Relaxed structures: Pm-3m KZnF3(110) on Imma SiB3(110)

4 cells of KZnF3(110) on 2 of SiB3(110), with [001] along [1-11]; the film is strained by +3.6% and −2.1% in the plane and −0.5% along its normal. The learned potential PET-MAD placed the film on the substrate, for up to three pairs of terminations. DFT then relaxed up to 6 Å on each side of the interface, with the rest of the substrate held and the rest of the film rigid, and the same atoms of each slab alone.

The interface (168 B, 84 F, 28 K, 56 Si and 28 Zn atoms), relaxed in r2SCAN+rVV10:
364
Lattice="3.0998 7.5344 0 -9.2995 7.5344 0 0 0 57.6" pbc="T T F"
B -6.198 9.463 6.739
B 0.001 9.463 6.739
B -6.984 8.062 6.973
B -5.364 8.089 6.967
B -0.784 8.062 6.973
B 0.835 8.089 6.967
Si 0.012 3.077 7.305
Si -3.088 10.611 7.305
B -1.625 2.044 7.572
B -7.658 9.529 7.603
B -1.458 9.529 7.603
B -4.725 9.579 7.572
B -3.079 2.974 8.113
B -6.159 7.028 8.089
B 0.041 7.028 8.089
B -6.179 10.509 8.113
Si -3.481 4.936 8.184
Si -6.581 12.47 8.184
Si -5.786 5.079 8.275
Si 0.414 5.079 8.275
B -7.592 7.958 8.585
B -4.708 8.004 8.554
B -1.392 7.958 8.585
B 1.492 8.004 8.554
Si -3.047 7.031 9.027
Si -6.146 14.565 9.027
B -2.102 2.023 9.305
B -7.148 9.528 9.333
B -0.948 9.528 9.333
B -5.202 9.558 9.305
B -6.15 8.051 9.616
B 0.049 8.051 9.616
B 0.035 4.181 10.085
B -3.065 11.715 10.085
B -0.953 2.708 10.391
B 0.981 2.669 10.417
B -4.053 10.243 10.391
B -2.119 10.204 10.417
Si -3.092 5.145 10.602
Si -6.192 12.679 10.602
B -1.384 4.279 11.104
B -4.484 11.814 11.104
B -4.777 4.216 11.16
B 1.422 4.216 11.16
Si -5.791 7.19 11.454
Si 0.409 7.19 11.454
B -0.013 1.797 11.627
B -6.178 5.193 11.608
B 0.021 5.193 11.608
B -3.113 9.331 11.627
Si -3.476 7.328 11.734
Si 2.724 7.328 11.734
B -1.419 2.771 12.098
B -7.912 10.252 12.134
B -4.519 10.306 12.098
B -1.712 10.252 12.134
Si -6.215 9.415 12.691
Si -0.016 9.415 12.691
B -5.237 4.289 12.845
B -0.963 4.322 12.822
B 0.963 4.289 12.845
B -4.062 11.857 12.822
B -0.016 2.831 13.171
B -3.116 10.366 13.171
B -3.116 6.473 13.537
B -6.215 14.008 13.537
B -4.062 4.982 13.885
B -2.137 5.015 13.863
B -7.162 12.517 13.885
B -5.237 12.55 13.863
Si -6.215 7.424 14.017
Si -0.016 7.424 14.017
B -4.519 6.533 14.61
B 1.681 6.533 14.61
B -7.912 6.587 14.574
B -1.712 6.587 14.574
Si -0.394 1.958 14.965
Si -3.494 9.492 14.965
B -3.084 4.119 15.105
B -3.116 7.5 15.079
B 3.084 7.5 15.079
B -6.184 11.654 15.105
Si -5.806 9.661 15.219
Si 0.394 9.661 15.219
B -4.488 5.032 15.61
B 1.712 5.032 15.61
B -1.681 5.086 15.573
B -4.781 12.621 15.573
Si 0.016 4.195 16.167
Si -3.084 11.73 16.167
B -4.062 6.604 16.321
B -2.137 6.637 16.298
B 2.137 6.604 16.321
B -5.237 14.171 16.298
B -3.084 5.146 16.647
B -6.184 12.68 16.647
B -6.184 8.788 17.013
B 0.016 8.788 17.013
B -7.162 7.33 17.339
B -0.963 7.33 17.339
B -5.237 7.297 17.361
B 0.963 7.297 17.361
Si 0.016 2.204 17.493
Si -3.084 9.739 17.493
B -7.587 8.902 18.05
B -1.388 8.902 18.05
B -4.781 8.848 18.086
B 1.419 8.848 18.086
Si -2.706 4.273 18.441
Si -5.806 11.807 18.441
B -6.215 6.434 18.581
B -0.016 6.434 18.581
B -6.184 9.815 18.555
B 0.016 9.815 18.555
Si -0.394 4.442 18.695
Si -3.494 11.976 18.695
B -7.619 7.401 19.049
B -1.419 7.401 19.049
B -4.812 7.347 19.086
B 1.388 7.347 19.086
Si -3.116 6.51 19.643
Si -6.215 14.044 19.643
B -5.237 8.919 19.797
B 0.963 8.919 19.797
B -7.162 8.952 19.774
B -0.963 8.952 19.774
B -6.215 7.461 20.123
B -0.016 7.461 20.123
B -0.016 3.568 20.489
B -3.116 11.103 20.489
B -0.963 2.077 20.837
B -8.337 9.645 20.815
B -4.062 9.612 20.837
B -2.137 9.645 20.815
Si -3.116 4.519 20.969
Si -6.215 12.053 20.969
B 1.388 3.682 21.526
B -1.712 11.217 21.526
B -1.419 3.628 21.562
B -4.519 11.163 21.562
Si -6.594 6.588 21.917
Si -0.394 6.588 21.917
B -0.016 4.595 22.031
B -3.116 12.13 22.031
B 0.016 1.214 22.057
B -3.084 8.749 22.057
Si -2.706 6.756 22.17
Si -5.806 14.291 22.17
B -7.881 9.716 22.526
B -1.681 9.716 22.526
B -1.388 2.127 22.561
B -4.488 9.662 22.561
Si -6.184 8.825 23.119
Si 0.016 8.825 23.119
B -0.963 3.699 23.273
B 0.963 3.732 23.25
B -4.062 11.233 23.273
B -2.137 11.267 23.25
B 0.016 2.241 23.599
B -3.084 9.776 23.599
B -3.084 5.883 23.965
B -6.184 13.418 23.965
B -4.062 4.425 24.291
B -2.137 4.392 24.313
B -5.237 11.927 24.313
B -7.162 11.96 24.291
Si -6.184 6.834 24.445
Si 0.016 6.834 24.445
B -4.488 5.997 25.002
B 1.712 5.997 25.002
B -4.789 13.482 25.042
B -1.681 5.931 25.058
Si 0.361 1.394 25.41
Si -2.703 8.888 25.393
B -3.122 3.515 25.512
B -3.082 6.892 25.533
B -6.224 11.061 25.524
B -6.193 14.46 25.525
Si -6.614 9.071 25.671
Si -0.382 9.053 25.674
B -1.712 4.411 26.045
B -4.532 4.485 25.968
B 1.671 4.497 25.983
B -4.825 11.975 26.031
Si 0.003 3.574 26.599
Si -3.127 11.142 26.567
B -4.071 6.017 26.732
B -2.137 5.969 26.775
B 2.133 6.038 26.753
B -5.25 13.539 26.751
B -3.157 4.487 27.041
B -6.237 12.055 27.058
B -6.227 8.187 27.475
B -0.016 8.178 27.498
B -7.183 6.707 27.803
B -5.233 6.703 27.801
B -0.966 6.673 27.852
B 0.986 6.733 27.863
Si -3.136 9.126 27.908
Si -0.039 1.731 28.189
B -1.46 8.225 28.532
B -4.812 8.251 28.542
B -7.646 8.255 28.553
B 1.384 8.319 28.58
Si -3.5 3.658 28.833
Si -6.568 11.239 28.876
B -6.201 5.81 29.004
B -6.215 9.205 29
B -0.063 9.227 28.974
Si 0.378 3.813 29.112
B 0.018 5.837 29.121
Si -2.756 11.334 29.068
B -7.63 6.739 29.505
B -4.746 6.726 29.55
B -1.437 6.725 29.564
B 1.433 6.832 29.612
Si -3.05 5.623 29.926
Si -6.192 13.305 29.953
B -7.078 8.273 30.226
B -0.95 8.3 30.201
B 0.788 8.383 30.246
B -5.304 8.277 30.266
Zn -4.244 9.995 30.423
B -6.205 6.782 30.494
B -0.028 6.864 30.645
F -1.647 8.972 31.212
F -7.823 8.851 31.271
F -1.756 1.667 31.365
F -2.865 4.985 31.599
F -6.07 13.114 31.714
F -6.321 6.171 31.846
Zn -0.292 6.528 32.639
K -7.596 11.068 32.555
Zn -2.009 3.341 32.667
F -4.97 10.773 32.787
Zn -4.427 12.536 32.883
K -0.123 0.287 32.96
K -4.107 6.563 32.976
F -0.69 4.649 33.151
K -2.634 9.802 33.194
F -3.481 3.482 33.962
F -0.988 2.353 34.117
F -1.731 7.312 34.103
F -2.874 12.316 34.147
F 0.984 6.578 34.217
F -7.475 9.109 34.246
F -5.521 13.192 34.334
F -4.426 8.455 34.445
Zn 0.625 2.164 35.605
Zn -4.688 4.12 35.627
F 1.444 4.077 35.557
F -3.831 5.914 35.624
Zn 2.252 5.95 35.648
K -5.27 10.579 35.615
K -1.172 5.03 35.685
K -6.617 7.027 35.697
Zn -3.09 7.852 35.666
K 0.303 8.756 35.677
F -2.27 9.773 35.723
F -0.144 0.302 35.791
F -0.64 2.666 37.061
F -3.353 3.608 37.061
F 0.91 6.433 37.061
F -1.803 7.375 37.061
F -4.515 8.317 37.061
F -7.227 9.259 37.061
F -2.965 12.084 37.061
F -5.677 13.026 37.061
K -0.059 0.312 38.48
Zn -1.996 3.137 38.48
K 1.491 4.079 38.48
F -1.221 5.021 38.48
K -3.934 5.962 38.48
F -6.646 6.904 38.48
Zn -0.446 6.904 38.48
Zn -5.871 8.788 38.48
F 0.328 8.788 38.48
K -2.384 9.73 38.48
F -5.096 10.671 38.48
Zn -4.321 12.555 38.48
F -0.64 2.666 39.899
F -3.353 3.608 39.899
F 0.91 6.433 39.899
F -1.803 7.375 39.899
F -4.515 8.317 39.899
F -7.227 9.259 39.899
F -2.965 12.084 39.899
F -5.677 13.026 39.899
F -0.059 0.312 41.318
Zn 0.716 2.195 41.318
Zn -4.709 4.079 41.318
F 1.491 4.079 41.318
K -1.221 5.021 41.318
F -3.934 5.962 41.318
Zn 2.266 5.962 41.318
K -6.646 6.904 41.318
Zn -3.159 7.846 41.318
K 0.328 8.788 41.318
F -2.384 9.73 41.318
K -5.096 10.671 41.318
F -0.64 2.666 42.737
F -3.353 3.608 42.737
F 0.91 6.433 42.737
F -1.803 7.375 42.737
F -4.515 8.317 42.737
F -7.227 9.259 42.737
F -2.965 12.084 42.737
F -5.677 13.026 42.737
K -0.059 0.312 44.156
Zn -1.996 3.137 44.156
K 1.491 4.079 44.156
F -1.221 5.021 44.156
K -3.934 5.962 44.156
F -6.646 6.904 44.156
Zn -0.446 6.904 44.156
Zn -5.871 8.788 44.156
F 0.328 8.788 44.156
K -2.384 9.73 44.156
F -5.096 10.671 44.156
Zn -4.321 12.555 44.156
F -0.64 2.666 45.575
F -3.353 3.608 45.575
F 0.91 6.433 45.575
F -1.803 7.375 45.575
F -4.515 8.317 45.575
F -7.227 9.259 45.575
F -2.965 12.084 45.575
F -5.677 13.026 45.575
F -0.082 0.326 46.999
Zn 0.72 2.198 46.999
Zn -4.704 4.082 46.999
F 1.468 4.093 46.999
K -1.19 5 46.974
F -3.957 5.977 46.999
Zn 2.27 5.965 46.999
K -6.614 6.884 46.974
Zn -3.154 7.849 46.999
K 0.36 8.767 46.974
F -2.407 9.744 46.999
K -5.064 10.651 46.974
F -3.224 3.574 48.245
F -1.674 7.341 48.245
F -7.099 9.224 48.245
F -5.549 12.992 48.245
F -0.501 2.61 48.585
F 1.049 6.377 48.585
F -4.375 8.261 48.585
F -2.825 12.028 48.585
Zn -2.003 3.155 49.76
F -0.956 4.925 49.806
F -6.381 6.809 49.806
Zn -0.453 6.922 49.76
F 0.593 8.692 49.806
Zn -5.878 8.806 49.76
F -4.831 10.576 49.806
Zn -4.328 12.573 49.76
K -3.718 5.96 49.93
K -9.143 7.843 49.93
K -2.168 9.727 49.93
K -7.593 11.611 49.93
F -3.316 3.635 51
F -1.766 7.403 51
F -7.191 9.286 51
F -5.641 13.053 51

The strained slab of Pm-3m KZnF3(110) alone (84 F, 28 K and 28 Zn atoms), relaxed in r2SCAN+rVV10:
140
Lattice="3.0998 7.5344 0 -9.2995 7.5344 0 0 0 33.6" pbc="T T F"
F -3.293 3.644 7.136
F -1.745 7.41 7.136
F -7.169 9.294 7.136
F -5.618 13.061 7.136
K -3.694 5.961 8.174
K -9.119 7.845 8.171
K -2.143 9.729 8.17
K -7.567 11.611 8.175
F -0.942 4.932 8.319
F -6.368 6.816 8.319
F 0.607 8.7 8.318
F -4.818 10.584 8.319
Zn -1.979 3.153 8.365
Zn -0.43 6.92 8.365
Zn -5.854 8.804 8.365
Zn -4.304 12.571 8.366
F -0.467 2.608 9.523
F 1.083 6.377 9.523
F -4.342 8.26 9.524
F -2.791 12.027 9.523
F -3.196 3.564 9.886
F -1.646 7.33 9.887
F -7.071 9.215 9.887
F -5.521 12.981 9.887
F -0.063 0.324 11.123
Zn 0.743 2.194 11.116
Zn -4.681 4.078 11.116
F 1.487 4.091 11.122
F -3.938 5.974 11.122
Zn 2.293 5.962 11.117
Zn -3.131 7.845 11.116
F -2.388 9.742 11.122
K -1.169 4.996 11.154
K -6.594 6.88 11.154
K 0.381 8.763 11.154
K -5.045 10.646 11.154
F -0.616 2.663 12.544
F -3.328 3.605 12.544
F 0.934 6.43 12.544
F -1.778 7.372 12.544
F -4.49 8.314 12.544
F -7.203 9.255 12.544
F -2.941 12.081 12.544
F -5.653 13.023 12.544
K -0.034 0.308 13.963
Zn -1.972 3.134 13.963
K 1.515 4.075 13.963
F -1.197 5.017 13.963
K -3.909 5.959 13.963
F -6.622 6.901 13.963
Zn -0.422 6.901 13.963
Zn -5.847 8.784 13.963
F 0.353 8.785 13.963
K -2.359 9.726 13.963
F -5.072 10.668 13.963
Zn -4.297 12.552 13.963
F -0.616 2.663 15.382
F -3.328 3.605 15.382
F 0.934 6.43 15.382
F -1.778 7.372 15.382
F -4.49 8.314 15.382
F -7.203 9.255 15.382
F -2.941 12.081 15.382
F -5.653 13.023 15.382
F -0.034 0.308 16.801
Zn 0.74 2.192 16.801
Zn -4.684 4.075 16.801
F 1.515 4.075 16.801
K -1.197 5.017 16.801
F -3.909 5.959 16.801
Zn 2.29 5.959 16.801
K -6.622 6.901 16.801
Zn -3.134 7.843 16.801
K 0.353 8.785 16.801
F -2.359 9.726 16.801
K -5.072 10.668 16.801
F -0.616 2.663 18.22
F -3.328 3.605 18.22
F 0.934 6.43 18.22
F -1.778 7.372 18.22
F -4.49 8.314 18.22
F -7.203 9.255 18.22
F -2.941 12.081 18.22
F -5.653 13.023 18.22
K -0.034 0.308 19.639
Zn -1.972 3.134 19.639
K 1.515 4.075 19.639
F -1.197 5.017 19.639
K -3.909 5.959 19.639
F -6.622 6.901 19.639
Zn -0.422 6.901 19.639
Zn -5.847 8.784 19.639
F 0.353 8.785 19.639
K -2.359 9.726 19.639
F -5.072 10.668 19.639
Zn -4.297 12.552 19.639
F -0.616 2.663 21.058
F -3.328 3.605 21.058
F 0.934 6.43 21.058
F -1.778 7.372 21.058
F -4.49 8.314 21.058
F -7.203 9.255 21.058
F -2.941 12.081 21.058
F -5.653 13.023 21.058
F -0.057 0.323 22.483
Zn 0.745 2.195 22.482
Zn -4.68 4.078 22.482
F 1.493 4.09 22.483
K -1.165 4.997 22.457
F -3.932 5.973 22.483
Zn 2.295 5.962 22.482
K -6.59 6.88 22.457
Zn -3.13 7.846 22.482
K 0.385 8.764 22.457
F -2.382 9.741 22.483
K -5.04 10.648 22.457
F -3.2 3.57 23.728
F -1.65 7.337 23.728
F -7.075 9.221 23.728
F -5.525 12.988 23.728
F -0.476 2.607 24.068
F 1.074 6.374 24.068
F -4.351 8.257 24.068
F -2.801 12.025 24.068
Zn -1.978 3.151 25.243
Zn -0.429 6.919 25.243
Zn -5.853 8.802 25.243
Zn -4.303 12.57 25.243
F -0.932 4.922 25.289
F -6.357 6.806 25.289
F 0.618 8.689 25.289
F -4.807 10.573 25.289
K -3.693 5.957 25.413
K -9.118 7.84 25.413
K -2.143 9.724 25.413
K -7.568 11.607 25.413
F -3.292 3.632 26.483
F -1.742 7.399 26.483
F -7.166 9.283 26.483
F -5.616 13.05 26.483
